Relaxed structures: amorphous SiO2/HfO2 with an oxide layer of 75% In and 25% Sc

Each slab has the added oxide between SiO2 below and HfO2 above. Learned potentials melted, quenched and relaxed it. DFT then relaxed only its middle, for up to 12 steps.

A slab (Hf24In6O108Sc2Si24), relaxed in r2SCAN:
164
Lattice="10.5 0 0 0 10.5 0 0 0 29" pbc="T T F"
O 0.204 5.249 5.245
O 2.096 7.242 5.378
O 9.776 2.42 5.499
O 7.091 1.838 5.645
O 10 7.893 5.6
O 7.37 8.236 5.583
O 4.869 7.239 5.714
O 8.949 10.359 5.708
Si 0.604 6.722 5.865
Si 8.625 1.405 6.131
Si 10.411 3.842 6.081
O 4.255 3.054 6.25
Si 3.409 7.758 6.223
Si 8.78 8.806 6.181
O 3.461 9.398 6.247
Si 6.324 7.329 6.435
Si 5.748 2.313 6.532
O 7.015 5.874 6.625
O 1.421 3.504 6.664
O 9.135 4.276 6.994
O 5.224 0.851 7.054
O 2.651 1.291 7.24
Si 2.862 2.906 7.171
Si 3.783 0.12 7.278
O 6.499 3.457 7.404
Si 7.624 4.631 7.449
O 0.657 6.54 7.482
O 3.221 7.095 7.701
O 8.755 1.414 7.774
O 8.639 8.682 7.83
O 6.136 8.044 7.899
Si 1.826 6.92 8.524
O 3.176 3.6 8.63
O 3.758 9.966 8.739
Si 7.291 8.768 8.789
O 7.843 4.937 9.012
O 7.026 10.352 9.037
Si 8.409 0.79 9.246
O 1.703 8.339 9.327
O 0.506 3.515 9.555
O 1.965 5.711 9.574
Si 2.035 4.107 9.7
O 7.559 7.664 9.942
Si 2.959 9.219 9.929
O 8.701 2.169 10.097
Si 7.922 6.079 10.195
O 9.185 10.153 10.171
Si 10.088 2.779 10.7
O 9.492 6.102 10.71
O 3.904 8.263 10.825
O 2.459 10.437 10.88
O 2.498 3.681 11.191
O 0.553 1.642 11.292
O 6.946 5.576 11.352
Si 9.257 9.991 11.804
Si 1.346 0.394 11.924
O 9.722 3.814 11.945
Si 10.049 5.44 12.073
O 0.299 9.688 12.144
O 8.7 0.851 12.447
O 1.148 5.605 12.353
Si 4.113 8.357 12.465
Si 2.418 4.579 12.556
O 8.508 8.715 12.57
O 3.949 5.046 12.722
O 4.698 9.841 12.819
O 5.433 7.42 12.909
Hf 5.867 5.366 12.97
O 2.788 7.87 13.198
O 9.283 6.16 13.319
O 1.835 0.753 13.431
O 6.942 3.685 13.47
In 6.5 9.227 13.611
Hf 8.121 2.132 13.889
O 2.034 3.708 13.877
Si 9.034 7.695 13.884
In 3.187 2.008 14.256
O 7.189 0.463 14.465
O 10.338 8.261 14.603
O 7.648 7.73 14.719
O 5.011 2.15 14.939
O 5.747 5.615 15.029
In 1.839 7.576 14.963
O 9.837 2.118 15.067
In 0.714 0.443 15.396
O 5.545 9.335 15.666
O 2.117 9.513 15.736
O 7.412 2.474 15.869
Sc 1.085 3.884 15.986
In 5.943 3.892 16.006
O 1.695 5.748 16.009
Hf 5.922 0.727 16.134
O 2.089 2.093 16.075
In 5.814 7.364 16.063
O 3.666 7.387 16.475
O 10.208 0.531 17.208
Hf 8.925 2.041 17.17
O 4.326 0.476 17.393
O 10.062 3.697 17.419
O 4.793 3.098 17.492
Hf 3.124 9.344 17.469
O 7.333 0.603 17.56
O 7.164 4.368 17.835
O 2.016 4.076 17.948
Hf 2.662 6.218 17.944
O 6.835 7.042 17.858
O 1.223 7.734 17.875
Hf 3.053 2.113 18.135
O 2.05 0.322 18.312
Si 7.6 5.76 18.557
O 4.352 5.553 18.863
O 9.172 5.973 18.926
O 3.692 8.085 18.899
O 9.161 1.735 19.202
Hf 0.298 0.387 19.317
Hf 0.359 4.057 19.272
O 9.25 9.44 19.33
Hf 5.4 3.766 19.388
Hf 10.458 7.715 19.419
Hf 7.542 0.337 19.501
Sc 5.401 7.426 19.526
O 1.207 2.298 19.764
O 3.884 2.597 19.788
O 1.255 5.824 19.763
O 6.656 2.167 19.918
O 6.712 5.654 19.947
O 6.534 9.176 19.916
O 1.203 9.173 20.021
O 0.084 0.466 21.563
O 5.333 0.465 21.564
O 0.083 3.964 21.56
O 5.333 3.965 21.566
O 0.082 7.471 21.562
O 5.333 7.464 21.562
O 2.612 0.469 21.757
O 7.862 0.463 21.763
O 2.611 3.968 21.759
O 7.86 3.962 21.759
O 2.611 7.47 21.754
O 7.861 7.466 21.761
Hf 1.497 2.218 22.045
Hf 6.746 2.212 22.049
Hf 1.497 5.72 22.043
Hf 6.747 5.714 22.047
Hf 1.494 9.22 22.043
Hf 6.746 9.215 22.048
Hf 4.08 0.466 23.149
Hf 9.334 3.963 23.146
Hf 4.081 7.468 23.146
Hf 9.333 7.467 23.148
Hf 9.334 0.464 23.151
Hf 4.083 3.967 23.15
O 0.128 2.218 23.519
O 5.377 2.215 23.522
O 0.129 5.719 23.516
O 5.379 5.719 23.522
O 0.125 9.22 23.518
O 5.372 9.215 23.516
O 2.936 2.219 23.574
O 8.187 2.215 23.576
O 2.937 5.72 23.57
O 8.189 5.714 23.571
O 2.93 9.219 23.573
O 8.182 9.215 23.581

A slab (Hf24In6O108Sc2Si24), relaxed in r2SCAN:
164
Lattice="10.5 0 0 0 10.5 0 0 0 28" pbc="T T F"
O 7.592 0.254 5.044
O 5.003 0.852 5.035
O 8.409 8.034 5.05
O 2.281 0.068 5.321
O 10.147 10.115 5.27
O 7.334 5.437 5.422
O 4.732 4.597 5.484
O 6.743 2.852 5.59
Si 8.635 9.6 5.572
Si 6.46 1.243 5.705
Si 3.574 0.929 5.833
O 3.147 2.494 5.788
O 2.041 4.934 5.758
O 9.927 5.965 5.855
Si 8.407 6.592 5.88
Si 6.264 4.363 6.04
Si 3.355 4.049 6.173
Si 0.918 10.482 6.219
Si 0.693 5.272 6.626
O 0.814 1.424 6.941
O 8.428 9.501 7.181
O 3.861 0.274 7.309
O 6.341 0.931 7.297
O 0.218 3.897 7.29
O 7.872 6.981 7.372
O 0.94 9.397 7.423
O 5.873 8.886 7.488
O 6.105 4.55 7.671
O 3.555 4.084 7.798
O 1.153 6.205 7.853
Si 7.405 8.448 7.877
Si 5.293 10.36 7.949
Si 0.314 2.493 8.031
O 9.287 2.164 8.425
Si 4.897 4.13 8.712
Si 0.509 9.464 8.993
O 1.425 2.5 9.199
O 9.648 10.265 9.201
O 5.19 2.715 9.44
Si 1.036 6.564 9.425
O 0.296 7.971 9.515
O 7.594 8.521 9.479
O 4.896 10.34 9.478
Si 8.939 1.137 9.666
O 4.77 5.301 9.84
O 7.324 1.229 9.87
O 1.67 10.068 9.958
O 2.488 6.548 10.163
O 0.089 5.629 10.344
Si 6.196 2.153 10.584
Si 1.782 2.831 10.728
Si 3.513 5.485 10.849
O 2.867 4.002 10.912
Si 4.966 10.184 11.043
O 9.579 1.406 11.079
Si 7.426 8.28 11.079
O 0.448 3.348 11.426
O 6.7 3.417 11.425
O 7.04 6.764 11.423
O 2.311 1.533 11.513
O 5.982 9.05 11.456
Si 2.063 10.438 11.471
O 5.405 1.145 11.624
Si 10.379 4.811 11.698
O 3.557 9.773 11.755
O 8.848 4.713 12.07
O 8.549 8.889 12.068
O 3.911 5.962 12.367
O 1.026 9.959 12.639
Si 7.593 3.923 12.678
In 9.673 1.198 13.024
In 5.765 6.772 12.988
O 0.696 5.199 13.077
O 8.052 2.635 13.545
O 6.781 4.962 13.62
O 0.579 2.43 13.962
O 6.18 8.556 14.053
In 8.379 8.717 14.161
In 4.794 9.951 14.157
Si 0.711 4.03 14.272
O 3.025 0.304 14.357
O 8.697 0.227 14.507
Hf 1.51 9.226 14.507
In 3.104 5.859 14.552
O 3.046 7.94 14.609
O 2.291 4.003 14.748
O 5.097 6.312 15.079
O 10.481 8.095 15.063
Sc 2.117 1.802 15.394
Sc 7.486 1.794 15.37
O 10.181 4.456 15.401
O 8.136 7.06 15.364
O 5.793 0.632 15.581
O 0.896 0.138 15.749
Hf 6.902 5.402 15.685
O 6.764 3.49 16.012
O 3.077 5.948 16.793
O 3.464 1.812 16.933
Hf 4.473 7.411 16.908
Hf 9.64 7.369 16.883
O 8.825 2.007 16.997
O 0.883 2.358 16.985
O 3.389 9.274 16.963
O 8.713 9.363 16.966
O 8.479 5.398 17.111
Hf 4.806 0.28 17.357
Hf 10.16 0.395 17.376
Hf 10.119 4.015 17.417
O 5.997 6.214 17.445
O 0.463 5.962 17.628
O 5.801 8.854 17.643
O 0.562 8.692 17.802
O 6.393 0.625 18.474
Hf 2.326 2.274 18.594
Hf 2.292 5.528 18.611
Hf 7.555 9.332 18.6
In 7.469 2.335 18.665
Hf 2.223 9.287 18.656
O 1.137 0.536 18.759
Hf 7.318 5.446 18.786
O 1.056 3.896 18.862
O 8.485 7.467 18.9
O 6.234 3.909 18.992
O 3.374 7.425 18.952
O 8.922 0.339 19.125
O 3.642 0.409 19.116
O 3.498 3.964 19.076
O 8.906 3.971 19.126
O 2.426 2.193 20.755
O 7.675 2.197 20.766
O 2.424 5.697 20.759
O 7.671 5.699 20.772
O 2.422 9.189 20.755
O 7.67 9.192 20.768
O 4.955 2.193 20.956
O 10.202 2.195 20.96
O 4.954 5.693 20.953
O 10.2 5.694 20.96
O 4.951 9.19 20.962
O 10.198 9.19 20.964
Hf 3.842 0.441 21.238
Hf 3.84 3.942 21.238
Hf 3.837 7.441 21.241
Hf 9.09 0.442 21.25
Hf 9.088 3.943 21.253
Hf 9.084 7.443 21.255
Hf 1.18 2.191 22.344
Hf 1.175 5.691 22.346
Hf 1.178 9.189 22.345
Hf 6.425 2.191 22.35
Hf 6.419 5.692 22.353
Hf 6.423 9.19 22.353
O 2.473 0.439 22.709
O 7.72 0.444 22.721
O 2.473 3.938 22.712
O 7.72 3.939 22.727
O 2.473 7.444 22.719
O 7.72 7.446 22.733
O 0.033 0.443 22.773
O 5.278 0.443 22.772
O 0.032 3.945 22.774
O 5.276 3.945 22.77
O 0.031 7.439 22.777
O 5.276 7.439 22.772

A slab (Hf24In6O108Sc2Si24), relaxed in r2SCAN:
164
Lattice="10.5 0 0 0 10.5 0 0 0 29" pbc="T T F"
O 1.678 7.81 5.201
O 2.26 10.498 5.433
O 1.025 2.388 5.643
O 1.518 5.007 5.698
O 9.948 6.637 5.666
O 4.038 8.484 5.853
O 7.526 5.428 5.972
Si 1.042 6.544 5.982
Si 2.509 8.99 5.959
Si 2.102 1.363 6.309
O 3.497 2.172 6.298
O 5.216 6.1 6.333
O 5.747 3.474 6.373
Si 0.705 3.779 6.418
O 9.637 4.157 6.391
O 5.687 0.768 6.458
Si 9.001 5.64 6.52
Si 6.244 4.941 6.819
Si 4.978 2.168 6.913
Si 4.938 7.596 6.861
O 6.199 8.6 7.133
O 2.074 9.091 7.511
O 1.365 6.654 7.581
Si 6.011 10.142 7.6
O 1.629 1.094 7.857
O 0.963 3.523 8.02
O 8.922 6.267 8.012
O 4.189 7.248 8.229
O 7.383 0.137 8.268
O 9.574 1.588 8.317
O 6.573 4.87 8.426
Si 1.471 7.997 8.507
O 4.911 2.234 8.556
O 4.709 10.22 8.625
Si 0.591 2.062 8.66
O 10.448 8.305 8.934
Si 8.236 1.189 9.136
Si 6.104 3.395 9.14
Si 9.336 7.173 9.307
O 7.434 2.548 9.413
Si 3.762 7.176 9.793
O 2.237 7.675 9.861
O 8.182 8.054 10.079
Si 4.887 9.859 10.238
O 0.643 2.147 10.304
O 9.916 6.059 10.302
O 8.757 0.256 10.361
O 3.799 5.692 10.446
O 5.809 4.052 10.582
O 4.559 8.303 10.606
O 6.415 9.941 10.675
Si 7.936 9.46 10.902
O 4.038 0.44 11.078
Si 4.412 4.487 11.329
O 3.654 3.058 11.415
Si 0.048 2.629 11.775
O 0.253 4.242 11.901
Si 9.858 5.584 11.852
Si 4.444 1.727 11.996
O 6.065 1.86 12.066
O 8.968 2.329 12.069
O 8.248 5.348 12.268
In 7.278 3.559 12.373
O 8.191 9.298 12.487
O 4.96 4.903 12.761
O 10.192 6.783 12.843
O 0.933 1.98 13.015
Sc 8.331 7.384 13.312
O 3.933 1.481 13.518
Sc 7.593 0.808 13.681
O 6.379 7.338 13.834
O 3.318 9.401 13.996
O 5.879 10.218 14.055
O 9.582 0.647 14.201
In 4.738 6.3 14.201
Si 4.324 0.12 14.298
O 7.178 2.689 14.336
Si 0.282 1.708 14.483
O 10.249 3.203 14.996
O 8.482 7.92 15.21
O 0.952 8.533 15.503
In 6.499 8.689 15.521
In 9.709 9.511 15.544
O 4.665 4.875 15.673
O 1.036 1.026 15.771
O 4.356 7.624 15.796
O 7.746 0.03 15.872
O 4.144 0.273 15.922
In 6.254 3.636 15.89
Hf 2.751 8.927 15.871
O 8.188 4.62 16.195
Si 9.477 3.64 16.327
O 9.245 2.289 17.256
O 6.131 2.126 17.42
O 6.547 7.489 17.361
O 10.281 4.481 17.495
In 4.388 6.092 17.473
O 2.429 7.43 17.522
O 2.633 9.974 17.711
O 9.741 10.102 17.684
Hf 7.815 0.735 17.831
O 2.738 2.018 17.756
O 2.649 4.859 17.802
O 6.19 4.873 17.827
O 9.743 7.125 17.762
O 6.093 10.054 17.814
Hf 1.05 0.843 17.859
Hf 7.93 6.151 17.899
Hf 4.411 0.817 17.954
Hf 1.016 6.095 18.151
O 4.478 7.511 19.131
Hf 2.759 3.468 19.226
Hf 6.186 8.607 19.214
Hf 9.706 8.649 19.238
O 0.771 2.24 19.268
Hf 6.135 3.447 19.266
Hf 9.626 3.369 19.277
Hf 2.703 8.61 19.265
O 4.534 2.228 19.434
O 7.895 2.249 19.383
O 7.916 7.504 19.482
O 8.112 4.842 19.552
O 0.965 7.497 19.621
O 0.954 10.043 19.624
O 7.983 10.037 19.587
O 0.91 4.774 19.737
O 4.351 10.032 19.664
O 4.432 4.697 19.751
O 2.694 3.636 21.348
O 6.196 3.636 21.349
O 2.696 8.886 21.337
O 6.193 8.889 21.338
O 9.696 8.892 21.336
O 9.697 3.638 21.351
O 2.695 0.912 21.532
O 6.195 0.913 21.535
O 9.695 0.917 21.533
O 2.696 6.16 21.543
O 6.197 6.161 21.541
O 9.696 6.163 21.531
Hf 0.945 5.046 21.832
Hf 4.446 5.046 21.833
Hf 7.946 5.045 21.833
Hf 0.945 10.298 21.819
Hf 4.444 10.296 21.817
Hf 7.945 10.299 21.818
Hf 2.695 2.378 22.927
Hf 6.195 2.378 22.93
Hf 9.696 2.379 22.931
Hf 2.696 7.635 22.924
Hf 6.197 7.635 22.924
Hf 9.696 7.633 22.918
O 0.945 1.229 23.35
O 4.444 1.23 23.348
O 0.946 3.672 23.304
O 4.444 3.672 23.302
O 7.944 3.671 23.306
O 0.944 8.924 23.29
O 4.443 8.925 23.291
O 7.942 8.925 23.287
O 7.945 1.23 23.352
O 0.941 6.484 23.353
O 4.446 6.485 23.356
O 7.949 6.486 23.353

A slab (Hf24In6O108Sc2Si24), relaxed in r2SCAN:
164
Lattice="10.5 0 0 0 10.5 0 0 0 29" pbc="T T F"
O 5.72 2.302 5.224
O 0.426 2.668 5.159
O 3.056 2.138 5.281
O 8.345 2.953 5.312
O 6.562 4.777 5.79
Si 6.883 3.196 5.919
Si 9.728 3.36 6.02
Si 4.426 1.811 6.072
Si 1.737 2.535 6.115
O 10.031 4.957 6.145
O 4.343 6.039 6.114
O 3.531 8.483 6.192
O 1.696 6.511 6.293
O 4.562 0.267 6.449
Si 3.181 6.99 6.694
Si 5.746 5.693 6.839
O 1.871 3.975 6.884
Si 0.891 5.282 6.985
O 1.403 1.349 7.191
O 6.633 6.939 7.327
Si 4.098 9.515 7.315
O 4.299 2.592 7.495
O 6.863 2.815 7.514
O 9.836 2.84 7.574
O 9.449 0.381 8.049
Si 0.095 1.511 8.147
O 5.412 4.876 8.2
O 5.341 8.984 8.204
Si 5.512 3.273 8.314
O 3.284 7.019 8.329
O 7.892 8.933 8.376
O 0.522 5.616 8.523
Si 6.588 8.017 8.531
O 2.936 9.624 8.467
Si 8.473 10.149 9.199
Si 2.722 8.25 9.282
O 1.134 8.027 9.482
O 0.452 1.82 9.694
O 7.251 0.573 9.779
Si 0.448 6.594 9.792
O 5.786 2.789 9.856
O 8.483 2.745 10.079
O 6.828 7.499 10.059
O 9.394 6.768 10.183
Si 7.101 2.03 10.473
O 3.579 8.376 10.621
O 8.888 9.312 10.585
Si 9.921 2.446 10.797
Si 8.285 7.777 10.796
O 1.323 5.945 11.004
O 10.281 3.924 11.246
O 9.861 1.377 11.998
Si 0.577 5.004 12.106
Si 3.621 9.01 12.105
O 4.21 0.054 12.2
O 7.089 2.041 12.15
O 8.038 7.444 12.36
O 4.522 2.685 12.68
O 2.14 8.965 12.697
O 5.292 5.456 12.917
O 10.093 5.946 12.921
O 4.723 8.107 12.852
O 1.531 4.225 13.096
In 3.452 4.448 13.209
Si 4.021 1.244 13.277
In 6.388 3.691 13.326
In 8.608 0.961 13.486
Si 8.734 6.53 13.523
O 2.478 1.348 13.833
Si 4.933 6.85 13.823
O 7.822 5.222 13.97
In 1.33 9.995 14.179
O 3.47 6.354 14.385
O 9.192 7.488 14.732
O 10.124 0.328 14.778
O 4.72 1.001 14.756
O 5.981 7.307 14.936
O 3.734 3.655 15.138
O 7.58 0.529 15.184
O 6.544 3.122 15.329
O 1.379 8.275 15.581
Hf 2.913 1.967 15.875
In 7.693 4.706 16.075
O 9.804 5.133 16.081
O 1.34 3.131 16.183
In 3.153 5.311 16.193
O 2.314 10.498 16.2
Hf 6.092 1.305 16.285
O 9.229 2.673 16.262
Hf 10.125 7.287 16.445
Sc 9.224 0.626 16.597
Si 10.402 3.703 16.615
Si 2.326 8.959 16.742
Sc 6.013 7.799 16.836
O 4.924 6.031 17.02
O 1.433 6.092 16.988
O 7.941 6.776 17.018
O 9.545 9.115 17.233
O 4.285 1.905 17.38
O 3.796 8.572 17.358
O 6.27 9.82 17.384
O 7.306 1.559 17.913
O 7.152 4.529 18.106
O 1.497 8.658 18.107
O 0.048 3.937 18.248
O 3.238 4.364 18.297
O 10.356 0.82 18.404
O 10.011 6.854 18.794
Hf 1.213 5.694 18.915
Hf 4.658 5.773 18.943
Hf 7.998 6.216 18.99
O 6.197 7.104 19.071
Hf 10.302 9.488 19.106
Hf 6.664 10.471 19.242
Hf 3.782 2.669 19.422
O 2.083 1.784 19.531
O 2.959 6.768 19.48
Hf 3.205 8.766 19.549
Hf 7.212 3.058 19.614
O 5.594 1.7 19.777
Hf 0.209 2.519 19.754
O 8.429 9.63 19.914
O 8.758 2.006 20.047
O 4.975 9.617 20.003
O 5.226 4.257 20.094
O 1.453 4.271 20.24
O 8.492 4.689 20.185
O 1.599 9.69 20.206
O 3.398 3.106 21.784
O 6.905 3.104 21.787
O 10.396 3.106 21.787
O 3.397 8.359 21.777
O 6.901 8.353 21.779
O 10.395 8.358 21.776
O 3.399 0.385 21.973
O 6.899 0.381 21.968
O 10.395 0.385 21.971
O 3.395 5.631 21.98
O 6.898 5.631 21.979
O 10.393 5.632 21.979
Hf 1.643 4.517 22.27
Hf 5.146 4.519 22.271
Hf 8.646 4.514 22.274
Hf 1.645 9.77 22.257
Hf 5.147 9.768 22.261
Hf 8.647 9.764 22.257
Hf 6.899 1.847 23.366
Hf 10.395 1.849 23.366
Hf 3.398 1.853 23.366
Hf 3.394 7.107 23.363
Hf 6.897 7.104 23.366
Hf 10.394 7.106 23.363
O 1.648 3.144 23.741
O 5.145 3.145 23.741
O 8.647 3.141 23.749
O 1.643 8.398 23.729
O 5.142 8.399 23.735
O 8.646 8.396 23.735
O 1.646 0.703 23.785
O 5.151 0.703 23.789
O 8.645 0.698 23.787
O 1.643 5.957 23.794
O 5.146 5.959 23.793
O 8.644 5.955 23.796

A slab (Hf24In6O108Sc2Si24), relaxed in r2SCAN:
164
Lattice="10.5 0 0 0 10.5 0 0 0 29" pbc="T T F"
O 8.34 2.939 5.27
O 9.342 5.638 5.509
O 2.795 9.296 5.7
O 0.24 7.899 5.833
O 4.373 0.968 5.858
O 0.444 3.66 5.868
Si 9.357 4.074 5.956
O 2.63 5.498 5.974
O 7.881 7.636 6.23
O 5.598 9.187 6.28
O 5.832 3.13 6.398
Si 9.432 7.019 6.377
Si 4.148 9.952 6.405
O 2.979 3.093 6.475
Si 1.805 4.212 6.6
O 5.072 6.774 6.567
Si 1.552 8.604 6.573
Si 4.413 2.364 6.706
Si 7.42 2.819 6.678
Si 6.339 7.835 6.844
Si 3.541 6.37 7.022
O 8.438 3.956 7.354
O 2.469 7.542 7.437
O 0.802 9.751 7.436
O 7.462 1.465 7.611
O 9.897 6.681 7.917
O 3.784 10.035 7.998
O 1.189 4.68 8.056
O 4.423 2.023 8.294
O 3.766 5.393 8.297
O 6.7 7.83 8.422
Si 0.62 0.262 8.675
O 9.77 1.144 8.662
O 1.883 1.278 8.676
Si 3.447 0.871 8.859
Si 0.252 5.694 8.917
Si 8.202 1.289 9.066
O 6.602 4.877 9.352
Si 4.917 5.154 9.527
O 9.456 4.919 9.69
O 8.017 2.68 9.801
Si 5.861 7.891 9.845
Si 7.999 4.275 10.019
O 7.561 0.171 10.051
O 1.085 6.376 10.124
O 4.875 6.668 10.074
O 0.929 9.935 10.059
O 4.924 9.151 10.174
O 3.899 0.96 10.383
O 4.428 4.105 10.615
O 6.941 7.808 11.013
O 9.489 7.454 11.077
Si 4.394 10.226 11.264
Si 0.486 6.973 11.528
Si 1.407 9.892 11.637
Si 7.315 0.177 11.67
O 7.808 4.197 11.696
Si 8.227 7.908 11.918
O 1.167 8.346 12.048
O 3.029 9.89 12.049
O 5.766 0.054 12.105
O 8.31 9.522 12.3
O 0.518 0.483 12.41
O 7.993 1.493 12.352
In 5.027 3.927 12.531
Si 8.014 3.094 12.898
O 0.512 6.102 12.864
O 3.968 2.324 13.139
O 8.068 6.969 13.216
O 5.538 5.731 13.368
O 9.419 2.938 13.667
Hf 9.586 0.574 13.871
O 6.718 3.276 13.851
Si 6.818 6.373 14.093
In 0.453 7.407 14.521
O 0.114 9.469 14.505
Si 3.366 2.446 14.62
O 2.252 3.602 14.669
O 6.196 7.725 14.773
O 7.976 10.334 14.845
In 0.312 3.698 15.123
O 7.492 5.433 15.26
O 2.901 1.095 15.427
O 2.319 8.171 15.353
O 10.413 1.475 15.536
O 10.437 5.692 15.543
In 4.2 7.391 15.587
O 4.621 2.813 15.664
In 1.484 10.166 15.893
Hf 6.404 3.736 16.029
Hf 7.327 8.966 16.041
O 9.074 7.889 16.052
O 4.691 5.569 16.419
O 7.568 2.251 16.51
O 5.187 8.88 16.741
Hf 9.003 5.854 16.939
O 9.916 3.676 17.119
Hf 9.336 1.703 17.271
In 3.773 1.885 17.474
O 7.46 4.601 17.643
O 10.482 10.291 17.557
O 7.837 10.206 17.706
O 2.538 0.031 17.796
O 2.546 3.589 17.832
O 7.595 7.353 17.781
O 5.203 3.426 18.108
O 3.082 7.214 18.064
Hf 3.82 5.155 18.156
O 10.352 6.726 18.301
Sc 9.334 8.675 18.28
Hf 4.023 9.171 18.341
O 5.02 0.545 18.529
O 10.473 1.85 19.09
Hf 6.741 0.055 19.389
Hf 1.166 0.189 19.378
Sc 1.324 3.376 19.428
Hf 6.732 3.872 19.354
Hf 1.471 7.248 19.429
O 5.318 5.582 19.454
Hf 6.673 7.099 19.509
O 5.485 8.764 19.589
O 7.527 1.951 19.713
O 0.218 8.898 19.696
O 2.32 5.367 19.809
O 2.484 1.819 19.914
O 7.975 8.87 19.938
O 2.666 8.967 19.932
O 7.9 5.465 19.987
O 1.404 0.16 21.566
O 6.655 0.159 21.556
O 1.404 3.658 21.565
O 6.655 3.658 21.556
O 1.405 7.157 21.567
O 6.656 7.158 21.555
O 3.929 0.154 21.761
O 9.181 0.153 21.757
O 3.93 3.654 21.761
O 9.182 3.655 21.756
O 3.93 7.153 21.759
O 9.183 7.155 21.754
Hf 8.069 1.904 22.041
Hf 8.069 5.404 22.04
Hf 8.069 8.904 22.04
Hf 2.817 1.904 22.053
Hf 2.817 5.403 22.052
Hf 2.818 8.903 22.051
Hf 0.152 0.153 23.149
Hf 5.406 0.152 23.143
Hf 0.151 3.653 23.148
Hf 5.406 3.653 23.143
Hf 0.151 7.153 23.148
Hf 5.405 7.153 23.142
O 1.446 1.907 23.525
O 6.699 1.906 23.513
O 1.446 5.404 23.524
O 6.698 5.406 23.511
O 1.446 8.906 23.522
O 6.698 8.905 23.51
O 4.259 1.903 23.574
O 9.505 1.904 23.569
O 4.258 5.404 23.573
O 9.504 5.405 23.57
O 4.258 8.903 23.574
O 9.504 8.902 23.57

A slab (Hf24In6O108Sc2Si24), relaxed in r2SCAN:
164
Lattice="10.5 0 0 0 10.5 0 0 0 29" pbc="T T F"
O 6.88 1.986 5.474
O 9.453 3.037 5.464
O 0.9 5.006 5.567
O 8.8 5.603 5.688
O 7.811 8.13 5.709
O 8.746 0.333 5.847
O 3.539 5.602 5.865
Si 8.409 1.913 6.05
O 6.226 5.941 5.967
O 4.389 0.881 6.126
Si 9.922 4.499 6.084
O 1.839 7.519 6.078
O 4.967 3.49 6.173
Si 2.026 5.938 6.331
Si 7.684 6.596 6.31
Si 5.539 1.998 6.397
O 10.185 8.838 6.396
O 2.057 10.131 6.378
Si 4.941 5.082 6.484
Si 8.664 9.329 6.457
Si 1.22 8.806 6.821
Si 3.386 0.126 7.168
O 8.416 2.32 7.621
O 10.035 4.465 7.713
O 5.978 1.661 7.943
O 1.813 5.718 7.932
O 7.998 6.759 7.925
O 3.985 9.291 7.854
O 8.048 9.364 7.977
O 4.933 5.23 8.087
O 3.024 1.074 8.411
O 1.264 8.725 8.442
O 1.68 3.224 8.51
Si 0.859 4.606 8.627
O 5.887 7.891 8.636
Si 7.259 2.281 8.736
Si 7.469 8.053 8.777
Si 4.512 8.521 9.155
Si 2.737 2.346 9.311
O 6.686 3.717 9.289
Si 5.184 4.334 9.406
O 4.106 3.145 9.52
O 3.247 7.689 9.72
Si 1.78 8.396 9.919
O 7.921 1.576 10.046
O 0.527 4.808 10.155
O 7.936 8.081 10.305
O 4.937 9.443 10.476
O 2.04 1.911 10.687
O 4.923 5.256 10.724
O 0.846 7.351 10.711
O 1.703 9.787 10.727
Si 0.877 5.855 11.299
Si 1.314 0.683 11.438
O 10.201 0.919 11.397
Si 8.584 1.161 11.478
Si 7.787 8.653 11.814
O 2.388 5.592 11.907
O 7.862 10.252 11.852
Si 4.003 4.981 12.04
Si 4.877 9.126 12.083
O 3.9 3.421 12.34
O 10.149 5.653 12.322
O 6.28 8.213 12.391
O 3.497 8.386 12.515
O 8.27 2.247 12.652
O 9 8.043 12.663
O 1.997 0.706 12.919
O 4.924 10.367 13.145
O 4.505 5.867 13.298
Si 9.611 6.742 13.412
In 2.873 2.577 13.831
In 2.596 6.537 14.04
Sc 2.982 9.694 14.041
O 0.512 7.049 14.191
Si 8.238 2.141 14.306
O 8.397 6.215 14.338
O 1.939 4.54 14.5
In 5.871 7.097 14.562
O 8.899 0.742 14.69
O 6.699 2.144 14.876
O 9.097 3.383 15.017
In 5.935 0.227 15.077
O 3.898 7.836 15.068
O 1.4 1.806 15.229
O 6.784 8.851 15.22
O 1.559 9.137 15.249
O 6.208 5.227 15.485
In 0.041 0.002 15.566
O 3.895 2.756 15.648
O 3.87 0.021 15.734
Hf 0.655 3.708 15.702
Hf 8.194 5.132 16.063
O 9.306 8.821 16.072
O 10.214 5.355 16.334
In 0.296 7.466 16.308
Hf 5.328 3.773 16.692
Hf 3.721 8.617 17.045
Hf 2.801 1.482 17.067
O 2.209 7.238 17.121
O 7.329 3.661 17.31
O 5.561 7.866 17.262
Hf 7.652 8.846 17.28
O 6.401 0.02 17.391
O 1.062 0.347 17.381
O 1.604 3.249 17.375
O 7.97 6.658 17.44
O 4.799 5.149 17.915
O 4.59 2.216 18.019
O 3.625 10.329 18.234
O 10.407 7.188 18.414
O 8.996 9.763 18.507
Hf 5.357 0.636 18.926
O 9.568 2.105 18.922
Hf 5.524 6.719 18.96
O 3.782 7.685 19.02
Hf 1.823 7.069 19.123
Hf 0.128 0.136 19.164
Hf 8.028 3.318 19.171
Sc 0.702 3.445 19.223
O 9.462 4.758 19.233
Hf 8.786 6.632 19.369
O 7.092 8.117 19.415
O 1.562 1.673 19.678
O 6.825 1.782 19.707
O 1.697 5.186 19.705
O 7.016 5.307 19.694
O 1.349 8.934 19.712
O 0.204 3.452 21.301
O 5.455 3.456 21.309
O 0.203 6.955 21.301
O 5.455 6.957 21.308
O 0.205 10.456 21.305
O 5.456 10.459 21.309
O 2.735 3.458 21.496
O 7.984 3.459 21.503
O 2.734 6.956 21.501
O 7.984 6.96 21.508
O 2.736 10.455 21.5
O 7.986 10.461 21.503
Hf 1.62 1.706 21.782
Hf 6.87 1.709 21.792
Hf 1.622 5.205 21.783
Hf 6.872 5.209 21.793
Hf 1.622 8.706 21.785
Hf 6.873 8.71 21.791
Hf 4.206 3.456 22.892
Hf 9.46 3.456 22.89
Hf 4.209 6.955 22.893
Hf 9.462 6.957 22.893
Hf 4.208 10.456 22.892
Hf 9.459 10.458 22.892
O 0.258 1.707 23.261
O 3.063 1.709 23.308
O 5.506 1.706 23.269
O 8.315 1.71 23.317
O 0.258 5.204 23.258
O 3.063 5.206 23.314
O 5.506 5.208 23.267
O 8.317 5.207 23.319
O 0.258 8.701 23.261
O 3.064 8.707 23.314
O 5.506 8.706 23.265
O 8.316 8.712 23.318
